Relaxed structures: Fm-3m Au(111) on P-31m CaSb2O6(11-20)

6 cells of Au(111) on 1 of CaSb2O6(11-20), with [1-21] along [0001]; the film is strained by +4.3% and −0.9% in the plane and −2.3% along its normal. The learned potential PET-MAD placed the film on the substrate, for up to three pairs of terminations. DFT then relaxed up to 6 Å on each side of the interface, with the rest of the substrate held and the rest of the film rigid, and the same atoms of each slab alone.

The interface (30 Au, 7 Ca, 42 O and 14 Sb atoms), relaxed in r2SCAN+rVV10:
93
Lattice="4.9894 0 0 0 9.0983 0 0 0 43.2" pbc="T T F"
O 1.405 1.649 7.166
O 1.406 7.446 7.164
O 1.211 4.548 7.396
Ca 0.143 9.097 8.126
Sb 2.191 3.011 8.152
Sb 2.193 6.086 8.15
O 3.436 4.547 8.612
O 3.523 1.754 9.072
O 3.524 7.341 9.072
O 1.326 2.902 9.914
O 1.325 6.196 9.912
O 1.399 0 10.091
Sb 2.5 1.523 10.77
Ca 4.902 4.549 10.775
Sb 2.499 7.574 10.769
O 3.602 9.097 11.442
O 3.588 2.873 11.749
O 3.586 6.223 11.748
O 1.403 1.674 12.442
O 1.403 7.425 12.442
O 1.403 4.549 12.714
Ca 0 0 13.408
Sb 2.495 3.033 13.408
Sb 2.495 6.065 13.408
O 3.586 4.549 14.102
O 3.586 1.674 14.374
O 3.586 7.425 14.374
O 1.403 2.876 15.068
O 1.403 6.223 15.068
O 1.403 0 15.341
Sb 2.495 1.516 16.035
Ca 0 4.549 16.035
Sb 2.495 7.582 16.035
O 3.586 0 16.729
O 3.586 2.876 17.001
O 3.586 6.223 17.001
O 1.403 1.674 17.695
O 1.403 7.425 17.695
O 1.403 4.549 17.967
Ca 0 0 18.661
Sb 2.495 3.033 18.661
Sb 2.495 6.065 18.661
O 3.586 4.549 19.355
O 3.568 1.66 19.61
O 3.568 7.438 19.61
O 1.4 2.873 20.323
O 1.399 6.224 20.323
O 1.368 0 20.67
Sb 2.504 1.533 21.285
Sb 2.504 7.564 21.285
Ca 0.055 4.549 21.356
O 3.607 0 21.892
O 3.627 2.878 22.214
O 3.627 6.218 22.214
O 1.491 1.699 22.992
O 1.492 7.4 22.993
O 1.565 4.549 23.343
Ca 0.047 0 23.615
Sb 2.687 2.99 23.977
Sb 2.687 6.109 23.979
O 3.874 4.548 24.501
O 3.838 1.604 24.689
O 3.845 7.491 24.688
Au 1.746 3.056 26.569
Au 1.744 6.047 26.567
Au 1.815 0.001 26.746
Au 4.366 1.497 26.774
Au 4.297 4.551 26.752
Au 4.362 7.605 26.775
Au 3.484 0.001 29.046
Au 0.979 1.551 29.018
Au 3.432 3.048 29.006
Au 0.96 4.551 28.998
Au 3.432 6.053 29.006
Au 0.979 7.55 29.018
Au 0.162 0.001 31.329
Au 2.656 1.517 31.329
Au 0.162 3.033 31.329
Au 2.656 4.55 31.329
Au 0.162 6.066 31.329
Au 2.656 7.582 31.329
Au 4.341 1.513 33.639
Au 1.846 3.029 33.639
Au 4.341 4.545 33.639
Au 1.846 6.062 33.639
Au 4.341 7.578 33.639
Au 1.846 9.095 33.639
Au 1.032 1.512 36.001
Au 3.527 3.029 36.001
Au 1.032 4.545 36.001
Au 3.527 6.062 36.001
Au 1.032 7.578 36.001
Au 3.527 9.095 36.001

The slab of P-31m CaSb2O6(11-20) alone (7 Ca, 42 O and 14 Sb atoms), relaxed in r2SCAN+rVV10:
63
Lattice="4.9894 0 0 0 9.0983 0 0 0 32" pbc="T T F"
O 1.405 1.649 7.133
O 1.406 7.446 7.131
O 1.211 4.548 7.364
Sb 2.191 3.011 8.119
Sb 2.193 6.086 8.117
Ca 0.143 9.097 8.093
O 3.436 4.547 8.579
O 3.523 1.754 9.04
O 3.524 7.341 9.04
O 1.326 2.902 9.882
O 1.325 6.196 9.879
O 1.399 0 10.058
Sb 2.5 1.523 10.738
Ca 4.902 4.549 10.743
Sb 2.499 7.574 10.736
O 3.602 9.097 11.409
O 3.588 2.873 11.717
O 3.586 6.223 11.716
O 1.403 1.674 12.409
O 1.403 7.425 12.409
O 1.403 4.549 12.682
Ca 0 0 13.376
Sb 2.495 3.033 13.376
Sb 2.495 6.065 13.376
O 3.586 4.549 14.07
O 3.586 1.674 14.342
O 3.586 7.425 14.342
O 1.403 2.876 15.036
O 1.403 6.223 15.036
O 1.403 0 15.308
Sb 2.495 1.516 16.002
Ca 0 4.549 16.002
Sb 2.495 7.582 16.002
O 3.586 0 16.696
O 3.586 2.876 16.968
O 3.586 6.223 16.968
O 1.403 1.674 17.662
O 1.403 7.425 17.662
O 1.403 4.549 17.935
Ca 0 0 18.628
Sb 2.495 3.033 18.628
Sb 2.495 6.065 18.628
O 3.586 4.549 19.323
O 3.542 1.643 19.591
O 3.542 7.456 19.59
O 1.387 2.877 20.279
O 1.387 6.222 20.279
O 1.344 0.001 20.616
Sb 2.457 1.522 21.262
Ca 0.077 4.55 21.266
Sb 2.457 7.577 21.262
O 3.549 0.001 21.949
O 3.639 2.898 22.11
O 3.639 6.202 22.11
O 1.437 1.774 22.956
O 1.437 7.327 22.956
O 1.527 4.55 23.436
Ca 4.827 0.001 23.902
Sb 2.781 3.017 23.87
Sb 2.781 6.084 23.87
O 3.785 4.55 24.583
O 3.562 1.658 24.851
O 3.561 7.443 24.851

The strained slab of Fm-3m Au(111) alone (30 Au atoms), relaxed in r2SCAN+rVV10:
30
Lattice="4.9894 0 0 0 9.0983 0 0 0 22.4" pbc="T T F"
Au 1.731 0.003 6.547
Au 4.226 1.52 6.546
Au 1.732 3.037 6.546
Au 4.228 4.552 6.545
Au 1.732 6.068 6.545
Au 4.227 7.584 6.546
Au 3.451 0 8.883
Au 0.957 1.517 8.883
Au 3.452 3.034 8.883
Au 0.957 4.55 8.884
Au 3.451 6.066 8.883
Au 0.957 7.582 8.883
Au 2.663 1.515 11.2
Au 0.168 3.031 11.2
Au 2.663 4.548 11.2
Au 0.168 6.064 11.2
Au 2.663 7.58 11.2
Au 0.168 9.097 11.2
Au 4.347 1.51 13.51
Au 1.852 3.027 13.51
Au 4.347 4.543 13.51
Au 1.852 6.06 13.51
Au 4.347 7.576 13.51
Au 1.852 9.092 13.51
Au 1.038 1.51 15.872
Au 3.533 3.027 15.872
Au 1.038 4.543 15.872
Au 3.533 6.06 15.872
Au 1.038 7.576 15.872
Au 3.533 9.092 15.872
